Relaxed surfaces of MgHg3S4 (P-43m)

Miller indices refer to the conventional cell with roughly a = 5.9 Å. A slab's termination, or an adsorbate's site, needn't be the most stable one. Unless it was free, the lattice is the bulk crystal's, which may come from another functional.

A (110) slab (9 Hg, 3 Mg and 12 S atoms), relaxed in r2SCAN+rVV10 with the first 8 atoms held:
24
Lattice="5.829 0 0 0 8.2434 0 0 0 24.6899" pbc="T T F"
Hg 2.914 2.061 11.347
S 1.411 4.122 11.282
Hg 2.914 6.183 11.347
S 1.411 0 11.413
Mg 0 0 13.408
S 4.418 1.995 13.408
Hg 0 4.122 13.408
S 4.418 6.248 13.408
S 1.444 0 7
S 1.285 4.122 7.158
Hg 2.547 2.091 7.732
Hg 2.547 6.152 7.732
Hg 0.132 0 9.145
Mg 0.015 4.122 9.237
S 4.475 2.099 9.316
S 4.475 6.145 9.316
S 1.447 0 15.385
S 1.489 4.122 15.485
Hg 3.005 2.034 15.588
Hg 3.005 6.21 15.588
Hg 5.416 0 17.1
Mg 5.523 4.122 17.061
S 4.358 2.139 17.717
S 4.358 6.104 17.717

A (110) slab (9 Hg, 3 Mg and 12 S atoms), relaxed in r2SCAN+rVV10:
24
Lattice="5.829 0 0 0 8.2434 0 0 0 26.6851" pbc="T T F"
S 1.142 4.132 6.951
Hg 2.857 2.94 7.865
Mg 5.806 4.107 9.018
S 4.189 6.03 8.959
S 4.581 1.946 9.18
Hg 5.765 7.492 9.892
Hg 3.097 2.287 11.161
S 1.351 4.127 11.158
Hg 3.034 6.064 11.219
S 1.566 0.056 11.404
Mg 0.059 0.006 13.343
S 4.389 1.967 13.343
Hg 0.07 4.047 13.343
S 4.457 6.225 13.343
S 1.566 0.056 15.282
Hg 3.097 2.287 15.524
S 1.351 4.127 15.527
Hg 3.034 6.064 15.466
Hg 5.765 7.492 16.793
S 4.581 1.946 17.505
Mg 5.806 4.107 17.667
S 4.189 6.03 17.726
Hg 2.857 2.94 18.821
S 1.142 4.132 19.735

A (110) slab (15 Hg, 5 Mg and 20 S atoms), relaxed in r2SCAN+rVV10 with the first 16 atoms held:
40
Lattice="5.829 0 0 0 8.2434 0 0 0 32.9333" pbc="T T F"
Mg 0 0 13.408
S 4.418 1.995 13.408
Hg 0 4.122 13.408
S 4.418 6.248 13.408
S 1.411 0 15.403
Hg 2.914 2.061 15.469
S 1.411 4.122 15.535
Hg 2.914 6.183 15.469
Hg 0 0 17.53
S 4.418 2.126 17.53
Mg 0 4.122 17.53
S 4.418 6.117 17.53
S 1.411 4.122 19.525
Hg 2.914 2.061 19.591
Hg 2.914 6.183 19.591
S 1.411 0 19.656
S 1.45 0 6.976
S 1.201 4.122 7.17
Hg 2.488 2.116 7.769
Hg 2.488 6.128 7.769
Hg 5.789 0 8.972
Mg 5.78 4.122 9.26
S 4.403 2.103 9.362
S 4.403 6.14 9.362
S 1.292 0 11.328
S 1.4 4.122 11.265
Hg 2.828 1.996 11.437
Hg 2.828 6.247 11.437
Mg 5.803 0 21.619
Hg 5.731 4.122 21.559
S 4.36 1.983 21.701
S 4.36 6.26 21.701
S 1.398 0 23.619
S 1.403 4.122 23.686
Hg 2.907 2.056 23.887
Hg 2.907 6.188 23.887
Hg 5.365 0 25.32
Mg 5.458 4.122 25.284
S 4.313 2.136 25.972
S 4.313 6.107 25.972
